Relaxed surfaces of TiO2 (C2/m)

Miller indices refer to the conventional cell with roughly a = 28.8 Å, b = 3.7 Å, c = 18.1 Å, beta = 129.3°. A slab's termination, or an adsorbate's site, needn't be the most stable one. Unless it was free, the lattice is the bulk crystal's, which may come from another functional.

A (001) slab (40 O and 20 Ti atoms), relaxed in r2SCAN:
60
Lattice="3.7448 0 0 1.8724 14.4245 0 0 0 27.1212" pbc="T T F"
O 3.745 13.661 7.447
O 3.745 1.455 7.546
Ti 1.872 1.012 7.84
O 1.872 3.095 7.783
Ti 3.745 3.463 8.186
O 3.745 5.257 8.32
O 1.872 8.709 8.774
O 3.745 10.924 8.846
Ti 3.745 12.903 9.126
Ti 1.872 10.472 9.207
O 1.872 12.518 9.233
O 1.872 0.504 9.563
O 3.745 3.438 9.981
Ti 3.745 5.515 10.168
O 1.872 5.933 10.271
Ti 1.872 7.918 10.433
O 3.745 7.488 10.463
O 1.872 9.942 10.905
O 3.745 13.017 11.232
Ti 1.872 0.495 11.536
O 3.745 0.906 11.568
O 1.872 2.493 11.801
Ti 3.745 2.907 11.874
O 3.745 4.812 12.065
O 1.872 8.06 12.475
Ti 1.872 9.977 12.921
O 3.745 10.389 12.894
O 1.872 11.963 13.063
Ti 3.745 12.375 13.061
O 3.745 14.321 13.345
O 3.745 3.01 13.777
Ti 3.745 4.956 14.06
O 1.872 5.368 14.058
O 3.745 6.942 14.228
Ti 1.872 7.354 14.2
O 1.872 9.272 14.646
O 3.745 12.52 15.056
Ti 1.872 0 15.248
O 3.745 0.414 15.32
O 1.872 2.001 15.553
Ti 3.745 2.412 15.585
O 3.745 4.314 15.889
O 1.872 7.389 16.216
Ti 1.872 9.413 16.688
O 3.745 9.843 16.658
O 1.872 11.398 16.85
Ti 3.745 11.816 16.954
O 3.745 13.893 17.141
O 3.745 2.403 17.558
O 1.872 4.813 17.888
Ti 1.872 6.859 17.914
Ti 3.745 4.428 17.995
O 3.745 6.407 18.276
O 1.872 8.622 18.348
O 3.745 12.074 18.801
Ti 3.745 13.868 18.935
Ti 3.745 1.894 19.281
O 1.872 14.237 19.338
O 1.872 1.452 19.575
O 3.745 3.67 19.675

A (31-1) slab (120 O and 60 Ti atoms), relaxed in r2SCAN:
180
Lattice="14.5206 0 0 -3.6117 15.0524 0 0 0 24.029" pbc="T T F"
O 5.236 5.452 7.339
O 8.737 6.803 7.325
O 1.664 9.638 7.346
O 5.207 0.052 7.377
O 8.766 1.316 7.386
O 12.354 2.792 7.447
O 1.539 4.176 7.448
O 5.174 10.958 7.36
O 8.97 12.289 7.449
O -2.127 13.592 7.451
O 7.667 4.093 8.004
O 4.131 8.25 7.98
O 4.246 13.834 8.035
O 11.415 0.118 8.067
O 0.444 1.502 8.097
O 4.052 2.849 8.067
O 11.097 5.336 8.087
O 0.768 6.925 8.12
O 7.514 9.725 8.118
O 0.723 12.651 8.095
Ti 5.696 3.929 8.244
Ti 9.237 5.294 8.213
Ti 2.171 8.132 8.231
Ti 13.007 1.333 8.29
Ti 2.046 2.655 8.289
Ti 5.595 9.447 8.272
Ti 2.347 13.716 8.293
Ti 5.878 14.944 8.287
Ti 9.012 10.703 8.376
Ti -1.047 12.402 8.365
O 9.87 9.108 8.534
O -0.642 10.655 8.573
O 2.774 0.755 8.707
Ti 4.93 6.574 8.742
O 6.449 7.637 8.719
Ti 8.419 7.939 8.722
Ti 1.239 10.748 8.739
O 2.917 11.828 8.736
O 6.533 13.083 8.734
Ti 4.634 1.113 8.762
O 6.354 2.115 8.76
Ti 8.208 2.36 8.779
Ti 4.824 12.099 8.754
Ti 8.481 13.46 8.794
O 10.103 14.48 8.787
Ti -2.544 14.785 8.793
O 9.877 3.368 8.947
Ti 11.601 3.782 8.852
Ti 1.448 5.412 8.852
O 3.011 6.245 8.927
O 5.428 4.863 9.732
O 8.895 6.247 9.704
O 1.873 9.092 9.724
O 9.063 0.743 9.776
O 12.632 2.117 9.809
O 1.808 3.495 9.809
O 5.286 10.362 9.761
O 1.92 14.582 9.779
O 8.997 11.739 9.869
O -1.716 13.193 9.861
O 0.954 0.187 10.811
O 4.545 1.555 10.789
O 8.085 2.789 10.821
O 11.916 4.315 10.772
O 0.888 5.613 10.779
O 4.744 7.022 10.805
O 8.239 8.386 10.798
O 1.042 11.167 10.814
O 4.64 12.525 10.803
O 8.267 13.891 10.807
Ti 5.417 0.016 11.729
Ti 8.959 1.288 11.744
O 10.834 1.622 11.737
Ti 12.537 2.68 11.735
O -0.091 2.956 11.725
Ti 1.556 3.985 11.743
O 3.502 4.345 11.735
Ti 5.188 5.356 11.707
Ti 8.794 6.736 11.652
O 10.657 6.86 11.73
O 0.117 8.355 11.723
Ti 1.561 9.506 11.666
Ti 5.069 10.847 11.717
O 7.264 0.269 11.777
O 7.118 5.628 11.767
O 3.548 9.783 11.792
O 7.015 11.231 11.797
Ti 8.562 12.075 11.754
Ti -1.632 13.689 11.755
O 0.081 14.1 11.823
O 9.379 4.797 12.206
O 2.446 7.666 12.232
O 5.912 9.115 12.237
O 13.163 0.889 12.304
Ti 0.535 1.165 12.294
O 2.238 2.223 12.292
Ti 4.113 2.557 12.285
O 5.808 3.575 12.252
Ti 7.655 3.829 12.3
Ti 11.092 5.208 12.274
Ti 0.899 6.822 12.275
Ti 4.391 8.05 12.312
O 9.344 10.542 12.306
O -1.197 12.037 12.299
O 2.342 13.269 12.262
Ti 4.272 13.541 12.322
O 5.958 14.552 12.294
Ti 7.904 14.912 12.286
Ti 7.899 9.391 12.363
Ti 0.666 12.161 12.377
O 4.987 1.056 13.208
O 8.527 2.29 13.24
O 12.118 3.658 13.218
O 1.193 5.006 13.222
O 4.82 6.372 13.226
O 8.418 7.73 13.215
O 1.221 10.511 13.231
O 4.716 11.875 13.224
O 8.573 13.284 13.25
O -2.456 14.582 13.257
O 11.264 0.35 14.22
O 0.44 1.727 14.22
O 7.54 4.315 14.25
O 11.177 5.704 14.168
O 0.463 7.158 14.16
O 4.009 3.102 14.253
O 4.174 8.535 14.268
O 7.587 9.805 14.305
O 0.565 12.65 14.325
O 4.032 14.034 14.297
O 3.195 0.476 15.082
O 6.45 12.652 15.102
Ti 1.471 0.063 15.177
Ti 12.005 4.112 15.236
O -0.643 4.417 15.242
Ti 0.979 5.437 15.235
Ti 8.013 13.485 15.177
Ti 4.864 1.484 15.25
O 6.718 1.73 15.269
Ti 8.438 2.732 15.267
O 10.298 3.089 15.322
O 2.927 5.814 15.295
Ti 4.636 6.798 15.275
O 6.543 7.069 15.293
Ti 8.222 8.149 15.29
Ti 1.041 10.958 15.307
O 3.012 11.261 15.31
Ti 4.53 12.323 15.287
O 10.102 8.243 15.456
O -0.41 9.789 15.495
Ti 11.026 1.19 15.74
Ti 0.065 2.512 15.739
Ti 3.582 3.954 15.742
Ti 7.113 5.181 15.736
Ti 10.507 6.495 15.665
Ti 0.448 8.194 15.653
Ti 3.865 9.45 15.757
Ti 7.289 10.765 15.798
Ti 0.223 13.604 15.816
Ti 3.764 14.968 15.785
O 12.628 2.343 15.932
O 8.738 6.247 15.934
O 1.947 9.172 15.911
O 8.692 11.972 15.909
O -1.637 13.562 15.942
O 9.02 0.996 15.962
O 1.656 3.727 15.962
O 5.214 5.063 15.994
O 5.329 10.647 16.049
O 1.793 14.804 16.025
O 0.718 1.053 16.582
O 4.306 2.529 16.643
O 11.587 5.305 16.578
O 0.491 6.608 16.58
O 7.921 14.721 16.581
O 7.865 3.792 16.652
O 4.287 7.939 16.669
O 7.796 9.259 16.683
O 0.723 12.094 16.704
O 4.224 13.445 16.69

A (20-1) slab (40 O and 20 Ti atoms), relaxed in r2SCAN with the first 28 atoms held:
60
Lattice="3.7448 0 0 -1.8724 14.3994 0 0 0 28.5662" pbc="T T F"
O 0 4.836 11.541
O 1.872 7.104 11.645
O 1.872 0.705 11.835
O 1.872 13.052 11.941
Ti 0 0.603 12.225
Ti 1.872 8.866 12.596
O 1.872 10.726 12.824
O 0 8.654 12.965
O 1.872 4.358 13.093
O 0 2.271 13.227
Ti 0 4.171 13.444
Ti 1.872 12.465 13.802
O 1.872 14.348 14.091
O 0 12.265 14.17
O 1.872 7.958 14.397
O 0 5.875 14.475
Ti 0 7.758 14.764
Ti 0 1.652 15.122
O 0 3.553 15.34
O 1.872 1.465 15.473
O 1.872 11.569 15.602
O 0 9.497 15.742
Ti 0 11.357 15.97
Ti 0 5.22 16.341
O 0 7.171 16.625
O 1.872 5.118 16.731
O 0 13.119 16.921
O 0 0.988 17.025
O 1.872 8.62 7.492
Ti 0 9.046 7.794
O 0 10.795 7.817
O 0 14.234 8.795
Ti 0 12.409 8.913
O 1.872 12.196 9.169
O 0 8.055 9.372
O 1.872 5.82 9.477
Ti 1.872 7.566 9.927
Ti 1.872 1.286 10.017
O 1.872 3.127 10.113
O 0 1.14 10.338
O 0 11.616 10.633
O 1.872 9.49 10.71
Ti 1.872 4.738 10.98
Ti 1.872 11.338 10.994
Ti 1.872 1.085 17.586
Ti 0 8.885 17.572
O 1.872 8.607 17.933
O 0 10.732 17.856
O 0 4.683 18.229
O 1.872 2.696 18.453
Ti 1.872 4.537 18.55
Ti 0 12.657 18.639
O 1.872 0.004 19.089
O 1.872 12.168 19.194
O 0 8.027 19.397
Ti 1.872 7.814 19.653
O 1.872 5.989 19.771
O 1.872 9.428 20.749
Ti 1.872 11.177 20.772
O 0 11.603 21.074

A (20-1) slab (80 O and 40 Ti atoms), relaxed in r2SCAN with the first 22 atoms held:
120
Lattice="3.7448 0 0 -1.8724 14.3994 0 0 0 42.6937" pbc="T T F"
Ti 1.872 4.741 18.743
Ti 0 12.557 18.913
O 1.872 0.01 19.015
O 1.872 12.36 19.289
O 0 8.353 19.526
O 1.872 6.306 19.585
Ti 1.872 8.284 19.932
O 1.872 3.975 20.385
O 0 11.909 20.796
O 1.872 9.835 20.965
Ti 1.872 11.857 21.216
Ti 1.872 5.455 21.478
O 1.872 7.477 21.729
O 0 5.402 21.898
O 1.872 13.336 22.309
Ti 1.872 9.027 22.762
O 1.872 11.005 23.109
O 0 8.958 23.168
O 1.872 4.951 23.404
O 0 2.902 23.679
Ti 0 4.754 23.781
Ti 1.872 12.57 23.95
O 1.872 8.646 7.464
Ti 0 9.083 7.751
O 0 10.819 7.832
O 0 14.205 8.843
Ti 0 12.388 8.992
O 1.872 12.179 9.241
O 0 8.09 9.32
O 1.872 5.848 9.391
Ti 1.872 7.601 9.831
O 1.872 3.057 9.936
Ti 1.872 1.21 10.077
O 0 1.094 10.428
O 1.872 9.519 10.704
O 0 11.656 10.735
Ti 1.872 4.635 10.799
Ti 1.872 11.335 11.099
O 0 4.706 11.359
O 1.872 7.152 11.548
O 1.872 0.7 11.924
O 1.872 13.075 12.087
Ti 0 0.578 12.356
Ti 1.872 8.786 12.567
O 1.872 4.328 12.882
O 0 8.648 12.941
O 1.872 10.715 12.889
O 0 2.284 13.247
Ti 0 4.24 13.309
Ti 1.872 12.453 13.897
O 0 12.27 14.237
O 1.872 14.364 14.204
O 0 5.873 14.403
O 1.872 7.95 14.373
Ti 0 7.744 14.738
Ti 0 1.72 15.159
O 0 3.607 15.285
O 1.872 1.545 15.526
O 0 9.478 15.741
O 1.872 11.537 15.67
Ti 0 11.329 16.015
Ti 0 5.199 16.322
O 0 7.153 16.587
O 1.872 5.115 16.724
O 0 13.111 16.938
O 0 0.996 17.045
Ti 1.872 0.461 17.275
Ti 0 8.866 17.592
O 0 10.798 17.858
O 1.872 8.725 17.985
O 0 4.49 18.217
O 0 12.821 24.477
O 1.872 8.586 24.709
O 0 6.513 24.836
Ti 0 8.445 25.102
Ti 0 2.45 25.419
O 1.872 1.916 25.649
O 0 4.2 25.756
O 1.872 12.196 25.969
O 0 10.158 26.106
Ti 0 12.112 26.372
Ti 0 5.982 26.678
O 1.872 5.774 27.024
O 0 7.833 26.953
O 0 1.367 27.168
O 0 13.704 27.409
Ti 1.872 1.192 27.535
Ti 0 9.567 27.956
O 1.872 9.361 28.321
O 0 11.438 28.291
O 1.872 2.948 28.489
O 0 5.041 28.456
Ti 1.872 4.858 28.796
O 1.872 0.628 29.447
Ti 0 13.071 29.384
O 1.872 6.596 29.804
O 0 8.663 29.752
O 1.872 12.983 29.812
Ti 1.872 8.525 30.127
Ti 1.872 2.334 30.338
O 1.872 4.236 30.606
O 0 2.211 30.77
O 1.872 10.159 31.146
O 0 12.605 31.335
Ti 1.872 5.977 31.595
Ti 1.872 12.676 31.895
O 0 5.655 31.959
O 1.872 7.792 31.99
O 1.872 1.818 32.266
Ti 0 1.701 32.616
O 1.872 14.254 32.757
Ti 1.872 9.71 32.863
O 1.872 11.463 33.303
O 0 9.222 33.374
O 1.872 5.132 33.453
Ti 0 4.923 33.702
O 0 3.106 33.85
O 0 6.492 34.862
Ti 0 8.229 34.943
O 1.872 8.665 35.23

A (20-3) slab (80 O and 40 Ti atoms), relaxed in r2SCAN:
120
Lattice="3.7448 0 0 1.8724 34.7464 0 0 0 27.2211" pbc="T T F"
O 3.745 14.563 7.471
O 1.872 12.411 7.966
O 1.872 19.666 7.969
Ti 3.745 12.887 8.187
O 3.745 10.835 8.436
O 3.745 17.515 8.434
O 3.745 24.791 8.37
Ti 1.872 18.007 8.723
O 1.872 22.597 8.699
O 1.872 29.84 8.673
Ti 1.872 10.549 8.891
Ti 3.745 15.59 8.987
O 1.872 15.997 9.033
Ti 3.745 23.112 8.953
O 1.872 8.775 9.262
O 3.745 27.756 9.411
Ti 1.872 20.715 9.472
O 3.745 21.116 9.498
O 1.872 0.343 9.661
Ti 1.872 28.246 9.661
O 3.745 13.686 9.791
O 1.872 26.231 9.908
O 1.872 32.932 9.927
Ti 3.745 25.857 9.957
Ti 1.872 30.912 10.086
O 3.745 5.422 10.25
O 1.872 18.849 10.292
Ti 3.745 33.388 10.308
O 3.745 31.35 10.404
O 1.872 3.236 10.65
O 3.745 23.774 10.644
O 1.872 10.824 10.657
Ti 3.745 3.741 10.937
Ti 1.872 8.775 11.103
O 3.745 15.835 11.065
O 1.872 29.314 11.065
Ti 1.872 1.319 11.207
O 3.745 1.719 11.272
O 3.745 8.388 11.304
O 1.872 21.005 11.597
O 1.872 6.881 11.73
Ti 3.745 6.445 11.781
Ti 3.745 14.016 11.789
O 1.872 13.599 11.859
O 3.745 25.943 11.886
O 3.745 34.092 11.943
O 3.745 12.081 12.308
O 3.745 18.763 12.322
Ti 1.872 19.204 12.307
Ti 3.745 24.259 12.404
O 3.745 4.515 12.536
Ti 1.872 11.696 12.468
Ti 3.745 16.795 12.671
O 1.872 17.212 12.661
O 1.872 9.776 12.878
O 1.872 23.967 12.886
O 3.745 22.335 13.197
O 1.872 1.451 13.284
Ti 1.872 21.939 13.256
O 3.745 14.967 13.401
O 3.745 6.597 13.82
O 1.872 20.112 13.938
O 1.872 33.975 14.024
Ti 3.745 34.37 13.965
O 1.872 11.787 14.343
O 3.745 32.343 14.335
O 1.872 4.351 14.56
Ti 3.745 4.769 14.55
O 3.745 17.048 14.685
Ti 1.872 9.867 14.753
Ti 1.872 32.051 14.817
Ti 1.872 2.36 14.914
O 3.745 2.8 14.9
O 3.745 9.482 14.913
O 1.872 22.218 15.278
O 1.872 30.367 15.335
Ti 3.745 7.547 15.432
O 1.872 7.965 15.362
Ti 3.745 15.119 15.441
O 1.872 14.682 15.491
O 1.872 0.558 15.624
O 3.745 13.176 15.917
O 3.745 19.845 15.949
Ti 1.872 20.244 16.014
Ti 1.872 12.788 16.118
O 3.745 5.729 16.156
O 3.745 26.996 16.156
Ti 3.745 17.822 16.284
O 1.872 10.74 16.564
O 1.872 18.327 16.571
O 1.872 32.536 16.577
O 1.872 24.96 16.817
O 1.872 2.714 16.929
Ti 1.872 22.922 16.913
O 3.745 16.142 16.971
Ti 3.745 25.397 17.135
O 3.745 23.378 17.294
O 3.745 30.079 17.313
Ti 1.872 30.453 17.264
O 3.745 7.878 17.43
O 1.872 21.221 17.56
Ti 3.745 28.064 17.56
O 3.745 0.448 17.723
Ti 1.872 0.849 17.75
O 1.872 28.554 17.81
O 1.872 12.788 17.959
O 1.872 5.566 18.188
Ti 3.745 5.974 18.234
Ti 1.872 11.015 18.33
Ti 1.872 33.198 18.268
Ti 1.872 3.556 18.499
O 3.745 26.47 18.548
O 3.745 33.713 18.522
O 3.745 4.049 18.787
O 3.745 10.728 18.785
O 1.872 31.519 18.851
Ti 3.745 8.676 19.034
O 1.872 1.898 19.252
O 1.872 9.152 19.255
O 3.745 7 19.75
